Relaxed structures: P4/ncc Sr3SiO5(110) on P3221 SiO2(10-10)

1 cell of Sr3SiO5(110) on 4 of SiO2(10-10), with [1-10] along [1-210]; the film is strained by −0.1% and −0.2% in the plane and +0.3% along its normal. The learned potential PET-MAD placed the film on the substrate, for up to three pairs of terminations. DFT then relaxed up to 6 Å on each side of the interface, with the rest of the substrate held and the rest of the film rigid, and the same atoms of each slab alone.

The interface (200 O, 76 Si and 48 Sr atoms), relaxed in r2SCAN+rVV10:
324
Lattice="9.748 0 0 0 10.7655 0 0 0 56" pbc="T T F"
O 4.473 4.505 7.134
O 9.347 4.505 7.134
O 4.473 9.888 7.134
O 9.347 9.888 7.134
Si 4.843 3.753 8.385
Si 9.717 3.753 8.385
Si 4.843 9.136 8.385
Si 9.717 9.136 8.385
O 4.135 2.419 8.927
O 9.009 2.419 8.927
O 4.135 7.802 8.927
O 9.009 7.802 8.927
O 1.075 4.196 9.481
O 5.949 4.196 9.481
O 1.075 9.578 9.481
O 5.949 9.578 9.481
O 2.128 1.178 10.071
O 7.002 1.178 10.071
O 2.128 6.56 10.071
O 7.002 6.56 10.071
Si 3.595 1.794 10.317
Si 8.469 1.794 10.317
Si 3.595 7.177 10.317
Si 8.469 7.177 10.317
Si 1.16 5.38 10.592
Si 6.034 5.38 10.592
Si 1.16 10.763 10.592
Si 6.034 10.763 10.592
O 4.555 0.599 10.823
O 9.429 0.599 10.823
O 4.555 5.982 10.823
O 9.429 5.982 10.823
O 3.562 2.972 11.419
O 8.436 2.972 11.419
O 3.562 8.355 11.419
O 8.436 8.355 11.419
O 1.696 4.76 11.976
O 6.57 4.76 11.976
O 1.696 10.143 11.976
O 6.57 10.143 11.976
Si 2.619 3.579 12.579
Si 7.493 3.579 12.579
Si 2.619 8.961 12.579
Si 7.493 8.961 12.579
O 1.676 2.396 13.143
O 6.55 2.396 13.143
O 1.676 7.778 13.143
O 6.55 7.778 13.143
O 3.544 4.193 13.744
O 8.418 4.193 13.744
O 3.544 9.575 13.744
O 8.418 9.575 13.744
O 4.529 1.19 14.312
O 9.403 1.19 14.312
O 4.529 6.573 14.312
O 9.403 6.573 14.312
Si 1.132 1.794 14.538
Si 6.006 1.794 14.538
Si 1.132 7.177 14.538
Si 6.006 7.177 14.538
Si 3.569 0 14.838
Si 8.443 0 14.838
Si 3.569 5.383 14.838
Si 8.443 5.383 14.838
O 2.092 0.604 15.064
O 6.966 0.604 15.064
O 2.092 5.987 15.064
O 6.966 5.987 15.064
O 1.107 2.984 15.633
O 5.981 2.984 15.633
O 1.107 8.367 15.633
O 5.981 8.367 15.633
O 4.112 4.779 16.23
O 8.986 4.779 16.23
O 4.112 10.161 16.23
O 8.986 10.161 16.23
Si 0.173 3.588 16.799
Si 5.047 3.588 16.799
Si 0.173 8.971 16.799
Si 5.047 8.971 16.799
O 4.112 2.398 17.367
O 8.986 2.398 17.367
O 4.112 7.781 17.367
O 8.986 7.781 17.367
O 1.107 4.193 17.965
O 5.981 4.193 17.965
O 1.107 9.575 17.965
O 5.981 9.575 17.965
O 2.092 1.19 18.533
O 6.966 1.19 18.533
O 2.092 6.573 18.533
O 6.966 6.573 18.533
Si 3.569 1.794 18.759
Si 8.443 1.794 18.759
Si 3.569 7.177 18.759
Si 8.443 7.177 18.759
Si 1.132 0 19.059
Si 6.006 0 19.059
Si 1.132 5.383 19.059
Si 6.006 5.383 19.059
O 4.529 0.604 19.285
O 9.403 0.604 19.285
O 4.529 5.987 19.285
O 9.403 5.987 19.285
O 3.544 2.984 19.854
O 8.418 2.984 19.854
O 3.544 8.367 19.854
O 8.418 8.367 19.854
O 1.675 4.779 20.451
O 6.549 4.779 20.451
O 1.675 10.161 20.451
O 6.549 10.161 20.451
Si 2.61 3.588 21.02
Si 7.484 3.588 21.02
Si 2.61 8.971 21.02
Si 7.484 8.971 21.02
O 1.675 2.398 21.588
O 6.549 2.398 21.588
O 1.675 7.781 21.588
O 6.549 7.781 21.588
O 3.544 4.193 22.186
O 8.418 4.193 22.186
O 3.544 9.575 22.186
O 8.418 9.575 22.186
O 4.529 1.19 22.754
O 9.403 1.19 22.754
O 4.529 6.573 22.754
O 9.403 6.573 22.754
Si 1.132 1.794 22.98
Si 6.006 1.794 22.98
Si 1.132 7.177 22.98
Si 6.006 7.177 22.98
Si 8.431 0.015 23.254
Si 3.58 5.353 23.301
Si 8.451 5.391 23.277
Si 3.561 10.734 23.298
O 2.103 0.616 23.514
O 6.939 0.581 23.475
O 2.119 6.003 23.535
O 6.963 5.978 23.495
O 1.123 2.969 24.112
O 6.082 2.962 24.052
O 1.118 8.41 24.095
O 5.973 8.367 24.074
O 4.08 4.536 24.628
O 9.103 4.887 24.647
O 8.999 10.28 24.645
O 3.949 9.957 24.675
Si 5.234 3.602 25.239
Si 0.254 3.704 25.27
Si 5.13 9.003 25.294
Si 0.22 9.156 25.26
O 8.913 2.631 25.819
O 8.991 8.027 25.835
O 6.297 4.447 26.043
O 6.022 10.159 26.023
O 4.761 2.157 26.11
O 4.756 7.819 26.322
O 0.991 10.015 26.442
O 1.125 4.242 26.508
Si 5.731 0.767 26.764
O 3.225 5.722 26.851
O 7.124 1.33 27.217
O 8.058 6.147 27.243
O 2.246 1.407 27.272
Si 8.36 2.358 27.304
Si 9.088 7.395 27.338
Si 6.95 5.033 27.406
O 0.869 6.778 27.382
Si 1.75 5.402 27.511
Si 4.337 6.734 27.506
Si 1.064 0.324 27.675
Si 3.714 1.943 27.676
O 4.664 0.633 27.956
O 9.516 1.416 27.994
O 7.741 3.703 28.003
O 5.642 5.772 28.062
O 3.806 3.286 28.414
O 8.928 8.502 28.442
O 3.713 7.295 28.817
O 1.719 5.008 29.06
O 1.247 10.515 29.139
Sr 1.567 8.005 29.688
Sr 1.449 2.626 29.83
Sr 8.586 10.283 30.001
Sr 3.983 5.14 30.111
O 9.03 3.414 30.615
O 3.608 1.482 30.689
O 8.802 6.716 30.778
O 3.666 9.038 30.871
O 7.596 1.226 31.593
O 0.191 8.993 31.666
Si 8.724 2.394 31.83
O 2.623 3.674 31.788
O 5.025 6.713 31.818
Si 3.819 2.533 31.9
Sr 0.676 5.196 31.946
Sr 6.991 5.205 31.915
Si 8.735 7.872 31.899
Sr 5.534 10.582 31.908
O 5.165 3.465 31.974
O 2.475 6.924 31.996
Si 3.855 7.855 31.952
O 7.414 8.853 31.977
Sr 2.103 10.575 31.973
O 0.366 1.532 32.097
O 8.393 3.375 33.118
O 3.704 1.589 33.243
O 8.905 7.019 33.298
O 4.077 8.723 33.337
Sr 3.834 5.198 33.689
Sr 8.71 10.557 33.667
O 6.258 0.045 34.283
Sr 6.243 2.562 34.314
O 1.351 4.924 34.334
O 6.313 5.39 34.307
Sr 6.305 7.917 34.309
O 1.433 10.314 34.348
Sr 1.418 2.42 34.358
Sr 1.412 7.817 34.368
Sr 8.706 5.161 34.988
Sr 3.858 10.55 35.003
O 8.963 1.499 35.506
O 4.088 3.471 35.505
O 3.584 6.88 35.506
O 8.461 8.857 35.508
O 2.562 1.495 36.531
O 7.434 3.474 36.528
O 0.235 6.876 36.53
O 5.109 8.859 36.529
Si 3.838 2.484 36.783
Si 8.709 2.486 36.784
Sr 2.028 5.177 36.784
Sr 5.645 5.175 36.784
Si 3.836 7.868 36.783
Si 8.711 7.867 36.784
Sr 0.77 10.559 36.783
Sr 6.902 10.558 36.784
O 5.112 1.494 37.037
O 0.235 3.476 37.039
O 7.434 6.88 37.037
O 2.56 8.856 37.039
O 8.459 1.497 38.06
O 3.587 3.474 38.058
O 4.088 6.88 38.06
O 8.963 8.855 38.061
Sr 8.71 5.177 38.6
Sr 3.837 10.559 38.601
O 1.4 0.093 39.231
Sr 6.272 2.427 39.231
Sr 1.401 2.543 39.228
O 6.274 4.877 39.23
O 1.4 5.474 39.23
Sr 6.272 7.811 39.23
Sr 1.4 7.925 39.232
O 6.274 10.261 39.231
Sr 3.837 5.176 39.86
Sr 8.71 10.559 39.86
O 4.089 1.499 40.4
O 8.962 3.471 40.398
O 8.459 6.88 40.4
O 3.587 8.857 40.402
O 7.436 1.495 41.425
O 2.56 3.474 41.421
O 5.109 6.876 41.423
O 0.235 8.859 41.423
Si 3.835 2.486 41.677
Si 8.712 2.484 41.676
Sr 0.771 5.175 41.678
Sr 6.902 5.177 41.677
Si 3.837 7.867 41.678
Si 8.71 7.868 41.677
Sr 2.028 10.558 41.677
Sr 5.644 10.559 41.676
O 0.237 1.494 41.931
O 5.109 3.476 41.932
O 2.56 6.88 41.931
O 7.434 8.856 41.932
O 3.584 1.497 42.953
O 8.461 3.474 42.951
O 8.962 6.88 42.953
O 4.089 8.855 42.954
Sr 3.836 5.177 43.493
Sr 8.711 10.559 43.494
O 6.346 0.041 44.086
Sr 1.41 2.409 44.105
Sr 6.222 2.519 44.121
O 1.405 4.897 44.129
O 6.201 5.425 44.09
Sr 1.388 7.791 44.105
Sr 6.323 7.901 44.124
O 1.392 10.276 44.13
Sr 8.673 5.14 44.756
Sr 3.871 10.521 44.754
O 9.099 1.556 45.324
O 3.447 6.944 45.33
O 3.906 3.583 45.41
O 8.632 8.956 45.406
O 7.297 3.347 46.218
O 5.251 8.739 46.226
O 2.479 1.49 46.334
O 0.316 6.873 46.339
O 5.042 1.338 46.452
Si 3.811 2.416 46.548
Sr 2.074 5.141 46.474
O 7.502 6.718 46.478
Sr 0.723 10.521 46.474
Si 8.698 2.551 46.57
Sr 5.619 5.186 46.647
Si 8.733 7.799 46.554
Si 3.851 7.939 46.576
Sr 6.929 10.579 46.621
O 0.042 3.757 46.803
O 2.758 9.143 46.81
O 8.432 1.58 47.837
O 4.127 6.972 47.845
O 3.934 3.084 48.014
O 8.615 8.489 48.01
Sr 3.705 0.062 48.344
Sr 8.836 5.425 48.35
Sr 6.314 2.552 48.685
Sr 6.239 7.983 48.675
O 6.78 4.883 48.866
O 5.772 10.317 48.862

The strained slab of P4/ncc Sr3SiO5(110) alone (80 O, 16 Si and 48 Sr atoms), relaxed in r2SCAN+rVV10:
144
Lattice="9.748 0 0 0 10.7655 0 0 0 33.6" pbc="T T F"
O 0.882 0.199 7.152
O 1.91 5.279 7.207
Sr 1.333 2.534 7.354
Sr 1.421 7.618 7.4
Sr 4.022 4.828 7.696
Sr 8.601 10.401 7.721
O 3.736 2.02 7.981
O 8.824 7.041 8.125
O 8.915 3.406 8.204
O 3.511 8.74 8.162
O 4.9 6.569 9.189
O 7.594 1.236 9.295
Sr 2.047 10.564 9.322
Si 3.811 7.778 9.434
O 0.163 9.021 9.447
Si 8.698 2.438 9.485
Si 3.864 2.562 9.501
Sr 0.729 5.132 9.492
Si 8.702 7.911 9.484
Sr 6.974 5.248 9.584
O 7.361 8.832 9.648
Sr 5.61 10.57 9.596
O 5.196 3.489 9.733
O 2.621 3.61 9.69
O 0.349 1.634 9.812
O 2.408 6.983 9.797
O 3.782 1.336 10.577
O 8.34 3.446 10.736
O 8.829 6.851 10.727
O 4.232 8.76 10.684
Sr 3.811 5.229 11.291
Sr 8.773 10.595 11.287
O 6.267 0.042 11.912
Sr 1.472 2.454 11.911
Sr 6.27 2.557 11.937
O 6.29 5.474 11.914
Sr 1.341 7.814 11.925
O 1.46 10.306 11.921
O 1.326 4.949 11.972
Sr 6.311 7.955 11.951
Sr 3.818 10.514 12.531
Sr 8.714 5.161 12.58
O 8.965 1.512 13.089
O 4.09 3.484 13.088
O 3.587 6.893 13.089
O 8.463 8.87 13.091
O 2.564 1.508 14.114
O 7.437 3.487 14.111
O 0.237 6.888 14.113
O 5.111 8.872 14.112
Si 3.84 2.497 14.365
Si 8.711 2.499 14.367
Sr 2.03 5.19 14.366
Sr 5.647 5.188 14.367
Si 3.838 7.881 14.366
Si 8.713 7.88 14.367
Sr 0.772 10.572 14.366
Sr 6.904 10.571 14.366
O 5.114 1.507 14.62
O 0.237 3.489 14.621
O 7.436 6.893 14.62
O 2.562 8.869 14.622
O 8.461 1.509 15.643
O 3.589 3.487 15.641
O 4.09 6.892 15.643
O 8.965 8.868 15.644
Sr 8.712 5.189 16.183
Sr 3.839 10.572 16.183
O 1.402 0.105 16.814
Sr 6.275 2.44 16.814
Sr 1.403 2.555 16.811
O 6.276 4.89 16.813
O 1.402 5.487 16.813
Sr 6.274 7.824 16.813
Sr 1.403 7.938 16.815
O 6.276 10.274 16.814
Sr 3.839 5.189 17.443
Sr 8.712 10.572 17.443
O 4.091 1.512 17.982
O 8.964 3.484 17.981
O 8.461 6.893 17.982
O 3.589 8.87 17.985
O 7.438 1.508 19.008
O 2.563 3.487 19.004
O 5.111 6.888 19.006
O 0.237 8.872 19.006
Si 3.837 2.499 19.26
Si 8.714 2.497 19.259
Sr 0.773 5.188 19.261
Sr 6.904 5.19 19.26
Si 3.839 7.88 19.26
Si 8.712 7.881 19.26
Sr 2.03 10.571 19.26
Sr 5.646 10.572 19.259
O 0.239 1.507 19.513
O 5.111 3.489 19.515
O 2.562 6.893 19.513
O 7.436 8.869 19.515
O 3.587 1.509 20.536
O 8.463 3.487 20.534
O 8.964 6.892 20.536
O 4.091 8.868 20.537
Sr 3.838 5.189 21.076
Sr 8.713 10.572 21.077
O 6.348 0.054 21.669
Sr 1.412 2.422 21.688
Sr 6.224 2.532 21.704
O 1.407 4.91 21.712
O 6.203 5.437 21.673
Sr 1.39 7.804 21.688
Sr 6.325 7.914 21.707
O 1.394 10.289 21.713
Sr 8.675 5.153 22.339
Sr 3.873 10.534 22.337
O 9.101 1.568 22.906
O 3.449 6.957 22.913
O 3.908 3.595 22.993
O 8.634 8.969 22.988
O 7.299 3.36 23.801
O 5.253 8.752 23.808
O 2.481 1.503 23.916
O 0.318 6.886 23.922
O 5.044 1.351 24.035
Si 3.813 2.429 24.131
Sr 2.076 5.154 24.056
O 7.504 6.731 24.061
Si 8.735 7.812 24.137
Sr 0.725 10.534 24.057
Si 8.7 2.564 24.152
Sr 5.621 5.199 24.229
Si 3.853 7.952 24.159
Sr 6.931 10.592 24.204
O 0.044 3.77 24.386
O 2.76 9.156 24.393
O 8.434 1.592 25.42
O 4.129 6.985 25.428
O 3.936 3.097 25.597
O 8.617 8.502 25.593
Sr 3.707 0.075 25.927
Sr 8.838 5.438 25.932
Sr 6.316 2.565 26.268
Sr 6.241 7.995 26.258
O 6.782 4.896 26.448
O 5.775 10.33 26.444

The interface (200 O, 76 Si and 48 Sr atoms), relaxed in r2SCAN+rVV10:
324
Lattice="9.748 0 0 0 10.7655 0 0 0 56" pbc="T T F"
O 4.473 4.505 6.569
O 9.347 4.505 6.569
O 4.473 9.888 6.569
O 9.347 9.888 6.569
Si 4.843 3.753 7.82
Si 9.717 3.753 7.82
Si 4.843 9.136 7.82
Si 9.717 9.136 7.82
O 4.135 2.419 8.362
O 9.009 2.419 8.362
O 4.135 7.802 8.362
O 9.009 7.802 8.362
O 1.075 4.196 8.916
O 5.949 4.196 8.916
O 1.075 9.578 8.916
O 5.949 9.578 8.916
O 2.128 1.178 9.506
O 7.002 1.178 9.506
O 2.128 6.56 9.506
O 7.002 6.56 9.506
Si 3.595 1.794 9.752
Si 8.469 1.794 9.752
Si 3.595 7.177 9.752
Si 8.469 7.177 9.752
Si 1.16 5.38 10.028
Si 6.034 5.38 10.028
Si 1.16 10.763 10.028
Si 6.034 10.763 10.028
O 4.555 0.599 10.258
O 9.429 0.599 10.258
O 4.555 5.982 10.258
O 9.429 5.982 10.258
O 3.562 2.972 10.854
O 8.436 2.972 10.854
O 3.562 8.355 10.854
O 8.436 8.355 10.854
O 1.696 4.76 11.411
O 6.57 4.76 11.411
O 1.696 10.143 11.411
O 6.57 10.143 11.411
Si 2.619 3.579 12.015
Si 7.493 3.579 12.015
Si 2.619 8.961 12.015
Si 7.493 8.961 12.015
O 1.676 2.396 12.579
O 6.55 2.396 12.579
O 1.676 7.778 12.579
O 6.55 7.778 12.579
O 3.544 4.193 13.179
O 8.418 4.193 13.179
O 3.544 9.575 13.179
O 8.418 9.575 13.179
O 4.529 1.19 13.748
O 9.403 1.19 13.748
O 4.529 6.573 13.748
O 9.403 6.573 13.748
Si 1.132 1.794 13.974
Si 6.006 1.794 13.974
Si 1.132 7.177 13.974
Si 6.006 7.177 13.974
Si 3.569 0 14.274
Si 8.443 0 14.274
Si 3.569 5.383 14.274
Si 8.443 5.383 14.274
O 2.092 0.604 14.5
O 6.966 0.604 14.5
O 2.092 5.987 14.5
O 6.966 5.987 14.5
O 1.107 2.984 15.068
O 5.981 2.984 15.068
O 1.107 8.367 15.068
O 5.981 8.367 15.068
O 4.112 4.779 15.666
O 8.986 4.779 15.666
O 4.112 10.161 15.666
O 8.986 10.161 15.666
Si 0.173 3.588 16.234
Si 5.047 3.588 16.234
Si 0.173 8.971 16.234
Si 5.047 8.971 16.234
O 4.112 2.398 16.802
O 8.986 2.398 16.802
O 4.112 7.781 16.802
O 8.986 7.781 16.802
O 1.107 4.193 17.4
O 5.981 4.193 17.4
O 1.107 9.575 17.4
O 5.981 9.575 17.4
O 2.092 1.19 17.969
O 6.966 1.19 17.969
O 2.092 6.573 17.969
O 6.966 6.573 17.969
Si 3.569 1.794 18.195
Si 8.443 1.794 18.195
Si 3.569 7.177 18.195
Si 8.443 7.177 18.195
Si 1.132 0 18.495
Si 6.006 0 18.495
Si 1.132 5.383 18.495
Si 6.006 5.383 18.495
O 4.529 0.604 18.721
O 9.403 0.604 18.721
O 4.529 5.987 18.721
O 9.403 5.987 18.721
O 3.544 2.984 19.289
O 8.418 2.984 19.289
O 3.544 8.367 19.289
O 8.418 8.367 19.289
O 1.675 4.779 19.887
O 6.549 4.779 19.887
O 1.675 10.161 19.887
O 6.549 10.161 19.887
Si 2.61 3.588 20.455
Si 7.484 3.588 20.455
Si 2.61 8.971 20.455
Si 7.484 8.971 20.455
O 1.675 2.398 21.023
O 6.549 2.398 21.023
O 1.675 7.781 21.023
O 6.549 7.781 21.023
O 3.544 4.193 21.621
O 8.418 4.193 21.621
O 3.544 9.575 21.621
O 8.418 9.575 21.621
O 4.529 1.19 22.19
O 9.403 1.19 22.19
O 4.529 6.573 22.19
O 9.403 6.573 22.19
Si 1.132 1.794 22.416
Si 6.006 1.794 22.416
Si 1.132 7.177 22.416
Si 6.006 7.177 22.416
Si 3.558 0.009 22.697
Si 3.583 5.39 22.718
Si 8.435 5.384 22.709
Si 8.456 10.731 22.745
O 2.092 5.979 22.937
O 6.967 5.995 22.943
O 2.079 0.608 22.956
O 6.988 0.607 22.955
O 1.043 2.964 23.485
O 1.139 8.397 23.457
O 5.987 8.396 23.533
O 6.016 2.966 23.554
O 8.934 4.762 24.1
O 4.265 4.884 24.074
O 8.947 9.975 24.143
O 4.074 10.206 24.088
Si 0.215 3.672 24.663
Si 5.174 3.725 24.721
Si 0.202 8.776 24.696
Si 5.02 9.046 24.69
O 4.092 7.848 25.212
O 4.077 2.658 25.266
O 9.489 7.419 25.432
O 9.135 2.539 25.483
O 1.39 4.363 25.477
O 1.19 9.607 25.732
O 6.072 4.287 25.942
O 5.742 9.829 25.923
Si 0.977 0.272 26.302
O 2.145 1.272 26.276
O 6.943 1.292 26.382
O 3.227 5.893 26.623
Si 3.418 2.246 26.661
Si 4.099 7.262 26.743
Si 8.351 1.973 26.806
Si 2.037 4.881 26.853
O 8.068 5.723 26.916
Si 5.829 0.253 27.033
O 5.654 6.725 26.997
Si 9.333 6.754 26.985
O 9.387 0.587 27.053
Si 6.49 5.334 27.167
O 4.5 1.258 27.366
O 2.744 3.493 27.472
O 0.777 5.663 27.545
O 3.733 8.297 27.85
O 9.236 7.952 27.967
O 8.321 2.797 28.12
O 6.268 10.528 28.479
O 6.314 4.783 28.657
Sr 8.516 9.887 28.987
Sr 5.929 2.289 29.531
Sr 5.368 7.822 29.546
Sr 8.622 4.694 29.674
O 3.876 3.015 30.529
O 7.687 8.342 30.525
O 8.567 0.875 30.652
O 3.695 6.499 30.742
O 7.327 3.22 31.29
O 9.447 6.33 31.377
Si 8.521 2.139 31.711
Si 8.276 7.414 31.749
O 0.07 3.132 31.82
Sr 1.824 4.962 31.831
Si 3.657 2.126 31.872
Sr 5.316 4.787 31.943
O 4.804 8.644 31.874
O 2.441 1.069 32.014
Si 3.615 7.525 32.007
Sr 0.718 10.204 31.99
Sr 6.678 10.217 32.047
O 5.061 1.294 32.14
O 7.037 6.482 32.267
O 2.224 8.322 32.262
O 8.728 8.512 32.906
O 8.254 1.366 33.137
O 3.421 3.268 33.056
O 3.866 6.518 33.28
Sr 8.457 4.79 33.587
Sr 3.641 10.224 33.61
Sr 1.221 2.24 34.171
O 1.155 5.081 34.205
O 6.046 4.5 34.307
Sr 6.009 7.451 34.34
O 6.118 9.978 34.345
O 1.12 10.458 34.309
Sr 6.064 2.071 34.375
Sr 1.154 7.569 34.362
Sr 8.508 10.239 34.933
Sr 3.615 4.808 34.954
O 3.865 1.154 35.461
O 8.737 3.132 35.463
O 8.234 6.539 35.461
O 3.361 8.511 35.46
O 7.214 1.15 36.485
O 2.34 3.133 36.485
O 4.887 6.535 36.486
O 0.015 8.514 36.483
Si 3.614 2.143 36.739
Si 8.487 2.141 36.739
Sr 0.547 4.833 36.739
Sr 6.679 4.834 36.738
Si 3.612 7.524 36.738
Si 8.488 7.526 36.739
Sr 1.804 10.215 36.739
Sr 5.422 10.217 36.739
O 0.015 1.155 36.992
O 4.889 3.13 36.994
O 2.338 6.534 36.992
O 7.214 8.516 36.994
O 3.361 1.154 38.015
O 8.235 3.13 38.016
O 8.739 6.536 38.015
O 3.863 8.514 38.013
Sr 3.613 4.833 38.556
Sr 8.488 10.216 38.555
Sr 1.177 2.085 39.185
Sr 6.049 2.199 39.187
O 1.176 4.535 39.186
O 6.05 5.132 39.186
Sr 1.177 7.467 39.186
Sr 6.048 7.582 39.184
O 1.176 9.917 39.185
O 6.05 10.514 39.185
Sr 8.488 4.833 39.815
Sr 3.613 10.216 39.815
O 8.739 1.154 40.355
O 3.863 3.132 40.357
O 3.36 6.539 40.355
O 8.235 8.511 40.354
O 2.34 1.15 41.378
O 7.214 3.133 41.378
O 0.013 6.535 41.38
O 4.889 8.514 41.377
Si 3.613 2.141 41.633
Si 8.488 2.143 41.632
Sr 1.805 4.834 41.632
Sr 5.421 4.833 41.632
Si 3.614 7.526 41.632
Si 8.486 7.524 41.631
Sr 0.548 10.217 41.632
Sr 6.678 10.215 41.633
O 4.889 1.155 41.886
O 0.015 3.13 41.887
O 7.212 6.534 41.886
O 2.34 8.516 41.887
O 8.235 1.154 42.908
O 3.361 3.13 42.909
O 3.865 6.536 42.909
O 8.737 8.514 42.907
Sr 8.487 4.833 43.449
Sr 3.614 10.216 43.448
Sr 6.042 2.076 44.011
Sr 1.208 7.609 44.029
O 5.985 10.026 44.009
Sr 1.156 2.183 44.144
O 6.034 4.532 44.096
O 1.224 5.16 44.115
Sr 6.069 7.476 44.121
O 1.215 10.431 44.063
Sr 3.641 4.824 44.718
Sr 8.502 10.216 44.74
O 8.731 3.206 45.181
O 8.221 6.396 45.211
O 3.491 8.514 45.342
O 3.787 1.148 45.461
O 7.172 1.258 46.086
O 0.064 8.309 46.209
O 7.197 8.591 46.214
Si 8.496 2.131 46.406
O 2.252 3.194 46.399
O 4.87 6.409 46.387
Si 8.382 7.524 46.399
Sr 5.547 10.255 46.38
O 0.042 1.14 46.474
Sr 6.745 4.739 46.522
Sr 0.449 4.951 46.475
Sr 1.668 10.136 46.536
Si 3.549 2.208 46.68
Si 3.76 7.584 46.665
O 4.764 3.276 46.873
O 2.421 6.72 47.074
O 8.477 3.089 47.716
O 8.438 6.614 47.745
O 4.176 8.636 47.853
O 3.223 1.33 48.045
Sr 3.543 4.915 48.283
Sr 0.862 2.393 48.617
Sr 0.724 7.33 48.778
O 1.399 4.697 48.93
O 1.379 9.61 49.064
Sr 3.422 10.151 49.456

The strained slab of P4/ncc Sr3SiO5(110) alone (80 O, 16 Si and 48 Sr atoms), relaxed in r2SCAN+rVV10:
144
Lattice="9.748 0 0 0 10.7655 0 0 0 33.6" pbc="T T F"
Sr 8.323 10.288 6.527
O 6.28 0.085 6.9
O 6.301 4.933 7.033
Sr 5.613 2.353 7.249
Sr 5.765 7.232 7.399
Sr 8.426 4.737 7.766
O 8.097 8.353 7.933
O 9.025 1.045 8.13
O 3.567 3.084 8.259
O 3.627 6.55 8.278
O 7.289 2.957 8.982
O 9.662 6.405 9.104
Si 8.638 2.086 9.342
Si 8.436 7.462 9.29
Sr 6.559 10.301 9.435
Sr 5.323 4.707 9.548
Sr 1.895 4.935 9.51
O 7.146 6.456 9.549
O 4.936 8.513 9.513
Si 3.512 2.157 9.595
O 0.004 3.259 9.602
Si 3.632 7.527 9.579
Sr 0.669 10.191 9.619
O 2.319 1.096 9.778
O 4.939 1.359 9.76
O 2.311 8.414 9.876
O 8.646 8.513 10.521
O 8.389 1.139 10.652
O 3.381 3.271 10.802
O 3.85 6.463 10.82
Sr 3.639 10.22 11.234
Sr 8.526 4.848 11.282
Sr 6.029 7.486 11.84
Sr 1.211 2.188 11.882
O 6.103 4.527 11.881
O 1.177 5.129 11.899
O 6.091 10.013 11.905
Sr 6.087 2.051 11.951
Sr 1.196 7.604 11.976
O 1.12 10.387 11.97
Sr 8.478 10.197 12.514
Sr 3.624 4.839 12.601
O 3.88 1.159 13.073
O 8.752 3.136 13.075
O 8.249 6.543 13.073
O 3.376 8.515 13.072
O 7.229 1.154 14.097
O 2.355 3.138 14.097
O 4.902 6.539 14.098
O 0.03 8.518 14.095
Si 3.627 7.528 14.35
Si 3.629 2.147 14.351
Si 8.502 2.146 14.351
Sr 0.562 4.837 14.351
Sr 6.694 4.838 14.35
Si 8.503 7.53 14.351
Sr 1.819 10.219 14.351
Sr 5.436 10.221 14.351
O 0.03 1.159 14.604
O 4.904 3.134 14.606
O 2.353 6.538 14.604
O 7.229 8.52 14.606
O 3.376 1.158 15.627
O 8.249 3.134 15.628
O 8.754 6.541 15.627
O 3.878 8.518 15.625
Sr 3.628 4.838 16.168
Sr 8.503 10.221 16.167
Sr 1.192 2.089 16.797
Sr 6.064 2.204 16.799
O 1.191 4.54 16.798
O 6.065 5.137 16.798
Sr 1.192 7.471 16.798
Sr 6.063 7.587 16.796
O 1.191 9.921 16.797
O 6.065 10.518 16.797
Sr 8.502 4.838 17.427
Sr 3.627 10.22 17.427
O 8.754 1.159 17.967
O 3.878 3.136 17.969
O 3.375 6.543 17.967
O 8.25 8.515 17.966
O 2.355 1.154 18.99
O 7.229 3.138 18.99
O 0.028 6.539 18.992
O 4.904 8.518 18.988
Si 3.628 2.146 19.245
Si 8.503 2.147 19.244
Sr 1.82 4.838 19.244
Sr 5.436 4.837 19.244
Si 3.629 7.53 19.244
Si 8.501 7.528 19.243
Sr 0.562 10.221 19.244
Sr 6.693 10.219 19.245
O 4.904 1.159 19.498
O 0.03 3.134 19.499
O 7.227 6.538 19.498
O 2.355 8.52 19.499
O 8.25 1.158 20.52
O 3.376 3.134 20.521
O 3.88 6.541 20.521
O 8.752 8.518 20.518
Sr 8.502 4.838 21.061
Sr 3.629 10.221 21.06
Sr 6.057 2.08 21.623
Sr 1.223 7.613 21.641
O 6 10.031 21.621
O 6.049 4.536 21.708
O 1.239 5.164 21.727
Sr 6.084 7.481 21.733
O 1.229 10.436 21.675
Sr 1.171 2.187 21.756
Sr 3.656 4.828 22.33
Sr 8.517 10.221 22.352
O 8.746 3.21 22.793
O 8.236 6.401 22.823
O 3.506 8.519 22.954
O 3.802 1.153 23.073
O 7.187 1.262 23.698
O 0.079 8.313 23.821
O 7.212 8.596 23.826
Si 8.51 2.135 24.018
O 2.267 3.199 24.011
O 4.885 6.413 23.999
Si 8.397 7.528 24.011
Sr 5.562 10.259 23.992
O 0.057 1.144 24.086
Sr 6.76 4.744 24.134
Sr 0.464 4.955 24.087
Sr 1.683 10.14 24.148
Si 3.564 2.212 24.292
Si 3.775 7.589 24.277
O 4.779 3.281 24.485
O 2.436 6.724 24.686
O 8.492 3.094 25.328
O 8.453 6.619 25.357
O 4.191 8.64 25.465
O 3.238 1.334 25.657
Sr 3.558 4.919 25.895
Sr 0.877 2.397 26.229
Sr 0.739 7.334 26.39
O 1.414 4.702 26.542
O 1.394 9.614 26.676
Sr 3.437 10.155 27.068
